Relaxed surfaces of Li3OCl (Pm-3m)

Miller indices refer to the conventional cell with roughly a = 3.9 Å. A slab's termination, or an adsorbate's site, needn't be the most stable one. Unless it was free, the lattice is the bulk crystal's, which may come from another functional.

A (100) slab (4 Cl, 12 Li and 4 O atoms), relaxed in r2SCAN with the first 10 atoms held:
20
Lattice="3.8497 0 0 0 3.8497 0 0 0 27.5339" pbc="T T F"
Cl 0 0 10.88
Li 1.925 1.925 10.88
Li 1.925 0 12.805
Li 0 1.925 12.805
O 1.925 1.925 12.805
Cl 0 0 14.729
Li 1.925 1.925 14.729
Li 1.925 0 16.654
Li 0 1.925 16.654
O 1.925 1.925 16.654
Cl 0 0 6.942
Li 1.925 1.925 7.106
Li 1.925 0 8.94
Li 0 1.925 8.94
O 1.925 1.925 8.957
Cl 0 0 18.598
Li 1.925 1.925 18.578
Li 1.925 0 20.511
Li 0 1.925 20.511
O 1.925 1.925 20.49

A (110) slab (6 Cl, 18 Li and 6 O atoms), relaxed in r2SCAN:
30
Lattice="3.8497 0 0 0 5.4443 0 0 0 30.3929" pbc="T T F"
Li 1.925 1.533 7.549
Cl 0 2.812 7.933
Li 0 5.295 8.365
O 1.925 0.074 8.542
Li 1.925 3.87 9.449
Li 1.925 1.108 10.062
O 1.925 2.731 11.04
Li 0 2.759 11.109
Cl 0 0.013 11.225
Li 1.925 4.217 12.335
Li 1.925 1.496 12.608
Li 0 0.01 13.817
Cl 0 2.747 13.791
O 1.925 0.02 13.858
Li 1.925 3.996 15.084
Li 1.925 1.274 15.309
O 1.925 2.742 16.535
Cl 0 0.025 16.602
Li 0 2.732 16.576
Li 1.925 4.218 17.785
Li 1.925 1.495 18.058
Cl 0 2.735 19.168
Li 0 0.037 19.284
O 1.925 0.009 19.353
Li 1.925 3.83 20.331
Li 1.925 1.147 20.944
O 1.925 2.796 21.851
Li 0 2.573 22.028
Cl 0 0.09 22.46
Li 1.925 4.255 22.844

A (310) slab (18 Cl, 54 Li and 18 O atoms), relaxed in r2SCAN:
90
Lattice="7.6994 0 0 0 12.1738 0 0 0 25.0164" pbc="T T F"
Li 1.925 4.032 7.287
Li 1.925 9.862 7.337
Li 3.969 2.358 7.478
Li 7.58 2.358 7.478
Cl 0.076 8.451 7.59
Cl 3.774 8.451 7.59
O 5.775 2.155 7.74
O 1.925 2.316 7.66
Li 1.925 0.594 8.316
Li 5.775 6.594 8.311
Li 5.775 0.488 8.368
Li 1.925 6.919 8.373
Cl 0.086 5.017 8.458
Cl 3.763 5.017 8.458
O 1.925 10.924 8.812
Li 3.913 10.805 8.886
Li 7.636 10.805 8.886
O 5.775 10.93 8.982
Li 5.775 9.066 9.082
Li 5.775 3.166 9.263
Li 1.925 2.868 9.498
Li 1.925 9.176 9.729
O 5.775 7.301 10.035
Li 3.853 7.366 10.073
Li 7.696 7.366 10.073
Cl 0.094 1.178 10.152
Cl 3.756 1.178 10.152
O 1.925 7.327 10.159
Li 1.925 5.481 10.683
Li 1.925 11.616 10.706
Li 5.775 5.539 10.751
Li 5.775 11.44 10.75
O 5.775 3.697 11.147
Li 3.851 3.605 11.238
Li 7.698 3.605 11.238
O 1.925 3.663 11.246
Cl 0.056 9.698 11.355
Cl 3.794 9.698 11.355
Li 5.775 1.79 11.742
Li 1.925 1.791 11.838
Li 5.775 8.011 11.866
Li 1.925 7.901 11.993
Li 0 0 12.508
O 1.925 0.001 12.537
Li 3.85 0 12.508
O 5.775 -0.001 12.479
Cl 0 6.087 12.508
Cl 3.85 6.087 12.508
Li 5.775 4.273 13.023
Li 1.925 4.162 13.15
Li 5.775 10.383 13.178
Li 1.925 10.384 13.274
Cl 3.906 2.476 13.662
Cl 7.643 2.476 13.662
O 5.775 8.511 13.77
Li 0.001 8.569 13.778
Li 3.848 8.569 13.778
O 1.925 8.476 13.869
Li 5.775 0.557 14.31
Li 1.925 0.734 14.266
Li 1.925 6.635 14.266
Li 5.775 6.693 14.334
Li 0.004 4.808 14.943
Li 3.846 4.808 14.943
O 5.775 4.846 14.857
Cl 3.943 10.996 14.864
Cl 7.606 10.996 14.864
O 1.925 4.873 14.982
Li 5.775 2.998 15.288
Li 5.775 9.306 15.518
Li 1.925 9.007 15.753
Li 1.925 3.107 15.935
O 1.925 1.243 16.034
Li 0.063 1.369 16.13
Li 3.786 1.369 16.13
O 5.775 1.25 16.204
Li 5.775 5.254 16.643
Cl 3.936 7.156 16.558
Cl 7.613 7.156 16.558
Li 1.925 11.686 16.648
Li 1.925 5.58 16.705
Li 5.775 11.58 16.7
O 1.925 10.019 17.277
Cl 3.926 3.722 17.426
Cl 7.624 3.722 17.426
O 5.775 9.857 17.356
Li 0.12 9.816 17.538
Li 3.73 9.816 17.538
Li 5.775 2.311 17.679
Li 5.775 8.142 17.73

A (210) slab (12 Cl, 36 Li and 12 O atoms), relaxed in r2SCAN:
60
Lattice="7.6994 0 0 0 8.6082 0 0 0 24.3898" pbc="T T F"
Cl 0.016 5.01 7.121
Li 1.96 0.769 7.329
Li 7.502 7.551 7.548
Cl 3.701 2.372 7.575
Li 3.957 7.721 7.707
Li 5.967 3.41 7.987
Li 1.704 3.572 7.99
O 5.725 7.602 8.048
O 2.035 7.755 7.982
Cl 0.085 1.792 8.518
Li 1.795 6.049 8.616
Li 5.86 5.978 8.747
Li 5.862 0.111 9.434
Li 3.834 4.265 9.614
O 5.735 4.275 9.631
O 1.952 4.35 9.63
Li 0.001 4.411 9.674
Li 1.923 8.391 9.718
Li 1.847 2.601 10.464
Li 5.83 2.651 10.593
Cl 0.048 6.824 10.59
Cl 3.823 6.824 10.704
O 5.765 0.894 11.189
Li 0.008 0.808 11.287
O 1.955 0.881 11.26
Li 1.983 5.27 11.329
Li 3.862 0.797 11.364
Li 5.704 5.19 11.364
Li 5.787 7.728 12.059
Cl 0.01 3.441 12.153
Cl 3.86 3.446 12.236
Li 1.938 7.766 12.331
Li 1.854 1.696 13.026
Li 0.013 6.089 13.025
Li 5.832 1.617 13.061
O 5.805 6.006 13.13
Li 3.857 6.078 13.103
O 1.915 5.993 13.2
Cl 7.673 0.062 13.686
Cl 3.898 0.063 13.8
Li 1.98 4.235 13.796
Li 5.696 4.286 13.926
Li 3.851 2.476 14.716
Li 5.773 7.104 14.672
O 5.802 2.536 14.76
O 1.886 2.612 14.758
Li 7.684 2.621 14.776
Li 2.012 6.776 14.956
Li 2.01 0.909 15.643
Li 5.645 0.837 15.774
Cl 3.935 5.095 15.872
O 1.875 7.893 16.341
Li 5.554 3.314 16.4
Li 2.117 3.477 16.403
O 5.885 7.74 16.408
Li 0.107 7.774 16.683
Cl 7.55 4.515 16.815
Li 3.652 7.944 16.842
Li 5.81 6.117 17.061
Cl 3.865 1.876 17.269
